Relaxed structures from a DFT study of Ta on Mo's site in free-standing monolayer MoSSe (Janus 2H)

They can include metastable forms and reference structures, such as a clean host or a free molecule. Learned potentials proposed many of the starting structures, and made any amorphous part.

A slab (Mo35S36Se36Ta, charge -1), relaxed in r2SCAN+rVV10:
108
Lattice="19.4219 0 0 -9.7109 16.8198 0 0 0 19" pbc="T T F"
Se 0.001 1.896 7.877
Se 3.238 1.869 7.892
Se 6.475 1.867 7.89
Se 9.712 1.867 7.89
Se 12.948 1.867 7.891
Se 16.185 1.868 7.893
Se -1.621 4.68 7.889
Se 1.621 4.68 7.889
Se 4.855 4.673 7.889
Se 8.092 4.671 7.89
Se 11.33 4.671 7.89
Se 14.568 4.673 7.891
Se -3.236 7.478 7.888
Se 0 7.478 7.889
Se 3.236 7.478 7.888
Se 6.473 7.475 7.889
Se 9.711 7.475 7.889
Se 12.949 7.476 7.889
Se -4.852 10.277 7.888
Se -1.617 10.279 7.888
Se 1.617 10.279 7.888
Se 4.852 10.277 7.888
Se 8.09 10.279 7.89
Se 11.331 10.279 7.89
Se -6.468 13.076 7.889
Se -3.234 13.08 7.889
Se 0 13.08 7.888
Se 3.235 13.08 7.889
Se 6.468 13.075 7.89
Se 9.711 13.081 7.891
Se -8.069 15.872 7.877
Se -4.847 15.883 7.889
Se -1.616 15.882 7.888
Se 1.616 15.883 7.889
Se 4.848 15.883 7.89
Se 8.069 15.871 7.878
Ta 0.001 0 9.601
Mo 3.261 0 9.58
Mo 16.163 -0.001 9.581
Mo -1.629 2.822 9.58
Mo 1.631 2.822 9.58
Mo 4.859 2.804 9.579
Mo 8.094 2.802 9.579
Mo 11.329 2.802 9.58
Mo 14.564 2.805 9.58
Mo -3.237 5.616 9.58
Mo 0 5.615 9.58
Mo 3.237 5.615 9.58
Mo 6.474 5.607 9.579
Mo 9.711 5.606 9.579
Mo 12.948 5.608 9.579
Mo -4.853 8.411 9.579
Mo -1.618 8.413 9.579
Mo 1.618 8.413 9.579
Mo 4.853 8.411 9.579
Mo 8.091 8.409 9.579
Mo 11.33 8.409 9.579
Mo -6.466 11.208 9.58
Mo -3.233 11.211 9.579
Mo 0 11.213 9.578
Mo 3.234 11.211 9.579
Mo 6.465 11.208 9.58
Mo 9.71 11.21 9.579
Mo -8.082 13.996 9.579
Mo -4.848 14.012 9.581
Mo -1.615 14.013 9.579
Mo 1.616 14.013 9.579
Mo 4.848 14.012 9.581
Mo 8.083 13.996 9.58
Mo -3.229 16.815 9.58
Mo 0 16.816 9.579
Mo 3.229 16.815 9.581
S 0.001 1.906 11.123
S 3.242 1.871 11.099
S 6.477 1.867 11.101
S 9.711 1.867 11.102
S 12.946 1.867 11.102
S 16.182 1.871 11.099
S -1.621 4.685 11.105
S 1.622 4.685 11.105
S 4.855 4.674 11.101
S 8.092 4.672 11.101
S 11.33 4.672 11.101
S 14.567 4.675 11.101
S -3.236 7.481 11.103
S 0 7.482 11.103
S 3.236 7.48 11.103
S 6.472 7.476 11.101
S 9.711 7.475 11.101
S 12.949 7.476 11.101
S -4.85 10.277 11.103
S -1.616 10.279 11.103
S 1.617 10.279 11.102
S 4.85 10.276 11.103
S 8.09 10.277 11.101
S 11.332 10.277 11.1
S -6.465 13.072 11.105
S -3.232 13.078 11.103
S 0 13.079 11.103
S 3.232 13.078 11.104
S 6.465 13.072 11.105
S 9.711 13.077 11.1
S -8.059 15.866 11.121
S -4.843 15.881 11.106
S -1.614 15.881 11.104
S 1.614 15.881 11.104
S 4.843 15.881 11.107
S 8.061 15.866 11.123

A slab (Mo35S36Se36Ta, charge -1), relaxed in HSE06:
108
Lattice="19.289 0 0 -9.6445 16.7047 0 0 0 19" pbc="T T F"
Se 0.001 1.89 7.881
Se 3.216 1.857 7.901
Se 6.431 1.855 7.897
Se 9.645 1.855 7.896
Se 12.858 1.855 7.896
Se 16.074 1.856 7.901
Se -1.61 4.65 7.896
Se 1.61 4.65 7.896
Se 4.822 4.642 7.897
Se 8.037 4.64 7.896
Se 11.252 4.64 7.896
Se 14.467 4.642 7.896
Se -3.214 7.428 7.895
Se 0 7.428 7.896
Se 3.214 7.428 7.895
Se 6.429 7.425 7.896
Se 9.644 7.425 7.896
Se 12.86 7.425 7.896
Se -4.818 10.207 7.895
Se -1.606 10.209 7.895
Se 1.606 10.209 7.896
Se 4.818 10.207 7.895
Se 8.035 10.208 7.897
Se 11.253 10.208 7.897
Se -6.423 12.985 7.896
Se -3.211 12.991 7.896
Se 0 12.991 7.895
Se 3.212 12.99 7.897
Se 6.423 12.985 7.897
Se 9.645 12.992 7.901
Se -8.007 15.76 7.882
Se -4.812 15.774 7.896
Se -1.604 15.774 7.895
Se 1.605 15.774 7.895
Se 4.813 15.774 7.896
Se 8.008 15.759 7.882
Ta 0 0 9.601
Mo 3.242 0.001 9.579
Mo 16.048 0 9.579
Mo -1.62 2.806 9.579
Mo 1.622 2.806 9.579
Mo 4.827 2.786 9.578
Mo 8.039 2.784 9.577
Mo 11.251 2.784 9.577
Mo 14.463 2.787 9.578
Mo -3.216 5.578 9.578
Mo 0 5.578 9.579
Mo 3.216 5.578 9.579
Mo 6.43 5.569 9.577
Mo 9.645 5.568 9.577
Mo 12.859 5.57 9.577
Mo -4.82 8.354 9.577
Mo -1.607 8.357 9.578
Mo 1.607 8.356 9.578
Mo 4.82 8.353 9.578
Mo 8.036 8.351 9.577
Mo 11.253 8.351 9.577
Mo -6.421 11.131 9.578
Mo -3.211 11.135 9.578
Mo 0 11.136 9.578
Mo 3.211 11.135 9.578
Mo 6.421 11.13 9.579
Mo 9.644 11.132 9.578
Mo -8.024 13.898 9.579
Mo -4.814 13.916 9.579
Mo -1.604 13.918 9.578
Mo 1.604 13.918 9.578
Mo 4.814 13.916 9.579
Mo 8.025 13.897 9.579
Mo -3.205 16.7 9.578
Mo 0 16.702 9.577
Mo 3.206 16.7 9.578
S 0 1.902 11.118
S 3.221 1.859 11.09
S 6.434 1.855 11.092
S 9.645 1.855 11.092
S 12.857 1.855 11.092
S 16.07 1.859 11.089
S 4.823 4.643 11.092
S 8.038 4.64 11.092
S 11.252 4.64 11.091
S 14.466 4.644 11.092
S -1.611 4.655 11.096
S 1.611 4.655 11.097
S -3.214 7.43 11.095
S 0 7.431 11.095
S 3.214 7.429 11.095
S 6.429 7.425 11.092
S 9.645 7.424 11.092
S 12.86 7.425 11.092
S -4.817 10.206 11.095
S -1.605 10.209 11.095
S 1.606 10.209 11.095
S 4.817 10.206 11.095
S 8.035 10.206 11.092
S 11.255 10.206 11.092
S -6.419 12.982 11.097
S -3.209 12.989 11.095
S 0 12.99 11.095
S 3.21 12.989 11.095
S 6.419 12.981 11.097
S 9.645 12.987 11.09
S -7.996 15.754 11.118
S -4.807 15.772 11.097
S -1.603 15.773 11.095
S 1.603 15.773 11.095
S 4.807 15.773 11.097
S 7.998 15.754 11.119

A slab (Mo35S36Se36Ta, charge -2, net moment 1 μB), relaxed in r2SCAN+rVV10:
108
Lattice="19.4219 0 0 -9.7109 16.8198 0 0 0 19" pbc="T T F"
Se 0.001 1.896 7.879
Se 3.238 1.869 7.893
Se 6.475 1.867 7.893
Se 9.712 1.868 7.893
Se 12.949 1.868 7.894
Se 16.186 1.869 7.894
Se -1.62 4.68 7.891
Se 1.621 4.68 7.891
Se 4.855 4.673 7.893
Se 8.092 4.671 7.893
Se 11.33 4.672 7.893
Se 14.568 4.673 7.893
Se -3.236 7.478 7.891
Se 0 7.478 7.892
Se 3.237 7.478 7.891
Se 6.474 7.475 7.893
Se 9.711 7.475 7.893
Se 12.948 7.476 7.892
Se -4.853 10.278 7.891
Se -1.617 10.279 7.891
Se 1.618 10.279 7.891
Se 4.853 10.278 7.891
Se 8.091 10.279 7.893
Se 11.331 10.279 7.893
Se -6.467 13.077 7.891
Se -3.234 13.081 7.892
Se 0.001 13.081 7.892
Se 3.236 13.081 7.892
Se 6.469 13.077 7.891
Se 9.712 13.082 7.893
Se -8.069 15.872 7.879
Se -4.847 15.883 7.891
Se -1.615 15.884 7.891
Se 1.617 15.884 7.891
Se 4.85 15.883 7.892
Se 8.07 15.872 7.88
Ta 0.001 0 9.6
Mo 3.26 0.002 9.58
Mo 16.164 0.002 9.582
Mo -1.63 2.822 9.581
Mo 1.632 2.821 9.58
Mo 4.857 2.803 9.579
Mo 8.094 2.802 9.581
Mo 11.329 2.802 9.581
Mo 14.567 2.804 9.579
Mo -3.235 5.614 9.581
Mo 0.001 5.614 9.579
Mo 3.236 5.614 9.581
Mo 6.474 5.607 9.581
Mo 9.711 5.606 9.579
Mo 12.949 5.608 9.581
Mo -4.853 8.411 9.578
Mo -1.618 8.412 9.58
Mo 1.618 8.412 9.58
Mo 4.854 8.411 9.578
Mo 8.091 8.41 9.581
Mo 11.331 8.41 9.581
Mo -6.467 11.211 9.581
Mo -3.235 11.212 9.58
Mo 0 11.213 9.578
Mo 3.235 11.212 9.581
Mo 6.467 11.211 9.581
Mo 9.711 11.213 9.579
Mo -8.082 13.996 9.581
Mo -4.849 14.013 9.58
Mo -1.616 14.015 9.581
Mo 1.617 14.015 9.581
Mo 4.85 14.013 9.58
Mo 8.084 13.996 9.581
Mo -3.23 16.815 9.582
Mo 0.001 16.818 9.579
Mo 3.233 16.815 9.582
S 0.001 1.905 11.121
S 3.242 1.871 11.098
S 6.475 1.868 11.099
S 9.712 1.866 11.1
S 12.949 1.868 11.099
S 16.182 1.871 11.099
S -1.619 4.685 11.104
S 1.621 4.684 11.103
S 4.854 4.672 11.099
S 8.093 4.672 11.1
S 11.329 4.673 11.1
S 14.568 4.673 11.099
S -3.237 7.481 11.101
S 0 7.479 11.101
S 3.238 7.48 11.101
S 6.471 7.477 11.099
S 9.711 7.474 11.1
S 12.951 7.477 11.099
S -4.851 10.276 11.101
S -1.616 10.28 11.1
S 1.616 10.28 11.1
S 4.852 10.276 11.101
S 8.091 10.279 11.099
S 11.331 10.279 11.099
S -6.463 13.074 11.104
S -3.233 13.08 11.101
S 0.001 13.079 11.101
S 3.235 13.08 11.101
S 6.465 13.075 11.104
S 9.712 13.077 11.099
S -8.06 15.867 11.119
S -4.844 15.881 11.104
S -1.613 15.883 11.102
S 1.615 15.883 11.101
S 4.845 15.881 11.105
S 8.063 15.867 11.121

A slab (Mo35S36Se36Ta, charge +1, net moment 2 μB), relaxed in rev-vdW-DF2:
108
Lattice="19.416 0 0 -9.708 16.8147 0 0 0 19" pbc="T T F"
Se -0.002 1.901 7.887
Se 3.24 1.871 7.884
Se 6.475 1.869 7.87
Se 9.707 1.871 7.864
Se 12.944 1.871 7.872
Se 16.182 1.865 7.893
Se -1.621 4.688 7.874
Se 1.625 4.678 7.879
Se 4.856 4.673 7.869
Se 8.092 4.672 7.863
Se 11.325 4.67 7.865
Se 14.559 4.671 7.87
Se -3.238 7.476 7.863
Se 0.001 7.479 7.863
Se 3.239 7.478 7.861
Se 6.473 7.471 7.864
Se 9.707 7.473 7.865
Se 12.944 7.473 7.862
Se -4.852 10.273 7.863
Se -1.616 10.277 7.858
Se 1.618 10.275 7.859
Se 4.852 10.272 7.863
Se 8.093 10.274 7.872
Se 11.325 10.273 7.87
Se -6.459 13.066 7.873
Se -3.231 13.076 7.863
Se 0 13.078 7.859
Se 3.233 13.076 7.865
Se 6.461 13.065 7.873
Se 9.707 13.081 7.893
Se -8.063 15.862 7.887
Se -4.844 15.883 7.879
Se -1.612 15.881 7.861
Se 1.613 15.88 7.863
Se 4.837 15.878 7.873
Se 8.064 15.865 7.902
Ta 0.02 0.012 9.643
Mo 3.26 0.006 9.595
Mo 9.709 0 9.571
Mo 12.929 0.001 9.578
Mo -1.632 2.846 9.598
Mo 1.635 2.82 9.595
Mo 4.862 2.808 9.582
Mo 8.092 2.806 9.573
Mo 11.322 2.801 9.574
Mo 14.562 2.807 9.585
Mo 0.002 5.621 9.58
Mo 3.242 5.622 9.577
Mo 6.476 5.605 9.573
Mo 9.709 5.605 9.572
Mo 12.94 5.609 9.574
Mo 16.172 5.614 9.577
Mo -4.853 8.408 9.571
Mo -1.618 8.415 9.57
Mo 1.619 8.41 9.57
Mo 4.855 8.408 9.571
Mo 8.087 8.404 9.574
Mo 11.328 8.402 9.574
Mo -3.23 11.206 9.57
Mo 0.002 11.211 9.567
Mo 3.231 11.207 9.571
Mo 6.465 11.196 9.578
Mo 9.711 11.207 9.585
Mo 12.948 11.199 9.577
Mo -8.058 13.978 9.598
Mo -4.839 14.006 9.58
Mo -1.615 14.012 9.57
Mo 1.613 14.009 9.571
Mo 4.845 14.007 9.58
Mo 8.055 13.979 9.601
Mo -3.218 16.811 9.577
Mo 6.426 16.802 9.601
S -0.004 1.931 11.142
S 3.256 1.88 11.124
S 6.483 1.867 11.111
S 9.706 1.869 11.108
S 12.934 1.871 11.112
S 16.17 1.874 11.119
S -1.624 4.71 11.119
S 1.628 4.698 11.114
S 4.859 4.681 11.111
S 8.094 4.673 11.109
S 11.323 4.671 11.108
S 14.554 4.682 11.113
S -3.236 7.483 11.108
S 0 7.49 11.109
S 3.238 7.486 11.111
S 6.471 7.471 11.108
S 9.707 7.471 11.108
S 12.946 7.474 11.109
S -4.845 10.271 11.108
S -1.613 10.279 11.105
S 1.615 10.276 11.105
S 4.843 10.269 11.11
S 8.088 10.266 11.112
S 11.331 10.263 11.113
S 6.442 13.049 11.123
S -6.44 13.053 11.12
S -3.222 13.069 11.109
S -0.001 13.075 11.105
S 3.224 13.071 11.109
S 9.708 13.067 11.119
S -8.038 15.845 11.142
S -4.825 15.876 11.114
S -1.606 15.876 11.111
S 1.607 15.875 11.11
S 4.814 15.87 11.123
S 8.045 15.854 11.133

A slab (Mo35S36Se36Ta, net moment 1 μB), relaxed in rev-vdW-DF2:
108
Lattice="19.416 0 0 -9.708 16.8147 0 0 0 19" pbc="T T F"
Se 0 1.898 7.885
Se 3.238 1.87 7.877
Se 6.474 1.869 7.866
Se 9.707 1.869 7.862
Se 12.945 1.87 7.868
Se 16.187 1.864 7.891
Se -1.62 4.688 7.868
Se 1.625 4.679 7.873
Se 4.855 4.672 7.868
Se 8.09 4.672 7.863
Se 11.326 4.671 7.865
Se 14.561 4.669 7.868
Se -3.237 7.477 7.863
Se 0.002 7.478 7.863
Se 3.238 7.477 7.861
Se 6.473 7.473 7.864
Se 9.707 7.472 7.863
Se 12.943 7.473 7.862
Se -4.852 10.273 7.86
Se -1.616 10.276 7.858
Se 1.618 10.275 7.86
Se 4.851 10.272 7.861
Se 8.089 10.274 7.868
Se 11.327 10.273 7.866
Se -6.468 13.071 7.871
Se -3.233 13.076 7.861
Se 0 13.076 7.858
Se 3.233 13.074 7.863
Se 6.468 13.068 7.873
Se 9.707 13.075 7.876
Se -8.061 15.864 7.86
Se -4.845 15.88 7.871
Se -1.615 15.88 7.86
Se 1.615 15.88 7.863
Se 4.838 15.873 7.867
Se 8.064 15.866 7.884
Mo 3.262 0.007 9.583
Mo 9.708 -0.001 9.569
Mo 12.934 0.001 9.574
Mo 1.63 2.824 9.587
Mo 4.861 2.804 9.577
Mo 8.093 2.805 9.57
Mo 11.323 2.801 9.572
Mo 14.562 2.803 9.581
Mo -1.624 2.851 9.593
Mo -3.242 5.613 9.574
Mo 0.003 5.617 9.576
Mo 3.241 5.62 9.575
Mo 6.473 5.606 9.571
Mo 9.708 5.605 9.57
Mo 12.944 5.608 9.572
Mo -4.853 8.408 9.569
Mo -1.617 8.413 9.569
Mo 1.619 8.411 9.569
Mo 4.853 8.408 9.57
Mo 8.09 8.406 9.571
Mo 11.325 8.404 9.57
Mo -6.464 11.201 9.572
Mo -3.232 11.207 9.567
Mo 0.001 11.209 9.566
Mo 3.233 11.207 9.569
Mo 6.461 11.198 9.575
Mo 9.71 11.203 9.576
Mo -4.842 14.005 9.574
Mo -1.614 14.01 9.567
Mo 1.614 14.008 9.569
Mo 4.845 14.004 9.576
Mo 8.079 13.991 9.586
Mo 11.332 13.986 9.583
Ta -9.675 16.794 9.624
Mo -3.224 16.812 9.572
Mo 6.426 16.796 9.593
S -0.002 1.918 11.128
S 3.25 1.874 11.114
S 6.48 1.867 11.106
S 9.707 1.867 11.105
S 12.936 1.869 11.109
S 16.177 1.869 11.11
S -1.623 4.708 11.118
S 1.628 4.695 11.114
S 4.857 4.677 11.107
S 8.091 4.672 11.105
S 11.325 4.671 11.104
S 14.557 4.677 11.109
S -3.236 7.483 11.105
S 0.001 7.486 11.107
S 3.237 7.484 11.108
S 6.472 7.473 11.104
S 9.708 7.471 11.105
S 12.944 7.475 11.105
S -4.847 10.272 11.105
S -1.615 10.279 11.103
S 1.616 10.277 11.103
S 4.845 10.27 11.108
S 8.086 10.27 11.106
S 11.331 10.269 11.106
S -6.456 13.062 11.108
S -3.226 13.072 11.104
S -0.001 13.075 11.103
S 3.226 13.071 11.107
S 6.457 13.057 11.114
S 9.71 13.063 11.114
S -8.038 15.85 11.142
S -4.832 15.874 11.108
S -1.611 15.876 11.105
S 1.61 15.876 11.105
S 4.82 15.866 11.117
S 8.046 15.857 11.128

A slab (Mo35S36Se36Ta, charge -1), relaxed in rev-vdW-DF2:
108
Lattice="19.416 0 0 -9.708 16.8147 0 0 0 19" pbc="T T F"
Se 0.001 1.898 7.862
Se 3.236 1.868 7.88
Se 6.473 1.866 7.878
Se 9.709 1.867 7.878
Se 12.944 1.867 7.878
Se 16.181 1.868 7.881
Se -1.62 4.68 7.876
Se 1.62 4.679 7.875
Se 4.853 4.671 7.877
Se 8.09 4.67 7.878
Se 11.327 4.67 7.878
Se 14.563 4.672 7.878
Se -3.235 7.477 7.875
Se 0 7.477 7.876
Se 3.235 7.477 7.875
Se 6.471 7.474 7.877
Se 9.708 7.474 7.878
Se 12.945 7.474 7.877
Se -4.85 10.275 7.875
Se -1.616 10.277 7.875
Se 1.617 10.277 7.875
Se 4.85 10.275 7.875
Se 8.088 10.276 7.877
Se 11.327 10.276 7.878
Se -6.465 13.072 7.875
Se -3.233 13.076 7.876
Se 0 13.077 7.875
Se 3.233 13.076 7.876
Se 6.465 13.072 7.876
Se 9.708 13.079 7.879
Se -8.065 15.867 7.863
Se -4.845 15.878 7.875
Se -1.615 15.878 7.876
Se 1.616 15.878 7.876
Se 4.846 15.878 7.877
Se 8.065 15.866 7.864
Ta 0.001 0.001 9.603
Mo -1.626 2.823 9.583
Mo 1.629 2.823 9.583
Mo 4.857 2.804 9.583
Mo 8.091 2.801 9.583
Mo 11.325 2.801 9.584
Mo 14.56 2.804 9.584
Mo -3.235 5.615 9.583
Mo 0 5.615 9.583
Mo 3.236 5.614 9.583
Mo 6.471 5.606 9.583
Mo 9.708 5.605 9.583
Mo 12.945 5.606 9.583
Mo -4.851 8.409 9.583
Mo -1.617 8.412 9.582
Mo 1.617 8.412 9.582
Mo 4.851 8.409 9.583
Mo 8.089 8.407 9.583
Mo 11.327 8.407 9.583
Mo -6.464 11.206 9.583
Mo -3.232 11.208 9.583
Mo 0 11.21 9.582
Mo 3.232 11.209 9.583
Mo 6.463 11.205 9.583
Mo 9.707 11.208 9.583
Mo -8.077 13.993 9.582
Mo -4.846 14.008 9.583
Mo -1.615 14.009 9.583
Mo 1.615 14.009 9.583
Mo 4.846 14.008 9.584
Mo 8.078 13.993 9.583
Mo -6.448 16.813 9.583
Mo -3.228 16.81 9.584
Mo 0 16.811 9.583
Mo 3.229 16.809 9.584
Mo 6.449 16.812 9.584
S 0.001 1.909 11.137
S 3.239 1.869 11.112
S 6.474 1.866 11.116
S 9.708 1.866 11.117
S 12.943 1.866 11.116
S 16.179 1.87 11.112
S -1.62 4.685 11.119
S 1.621 4.684 11.119
S 4.853 4.673 11.115
S 8.089 4.67 11.116
S 11.327 4.671 11.116
S 14.564 4.674 11.116
S -3.234 7.479 11.118
S 0 7.48 11.118
S 3.234 7.478 11.117
S 6.47 7.474 11.115
S 9.708 7.474 11.116
S 12.946 7.475 11.116
S -4.849 10.274 11.118
S -1.616 10.277 11.118
S 1.616 10.277 11.117
S 4.848 10.274 11.118
S 8.087 10.276 11.115
S 11.328 10.276 11.115
S -6.462 13.069 11.119
S -3.231 13.075 11.118
S 0 13.075 11.118
S 3.231 13.075 11.118
S 6.462 13.069 11.119
S 9.708 13.075 11.113
S -8.055 15.86 11.135
S -4.841 15.876 11.12
S -1.614 15.876 11.118
S 1.614 15.876 11.118
S 4.841 15.876 11.121
S 8.057 15.86 11.138
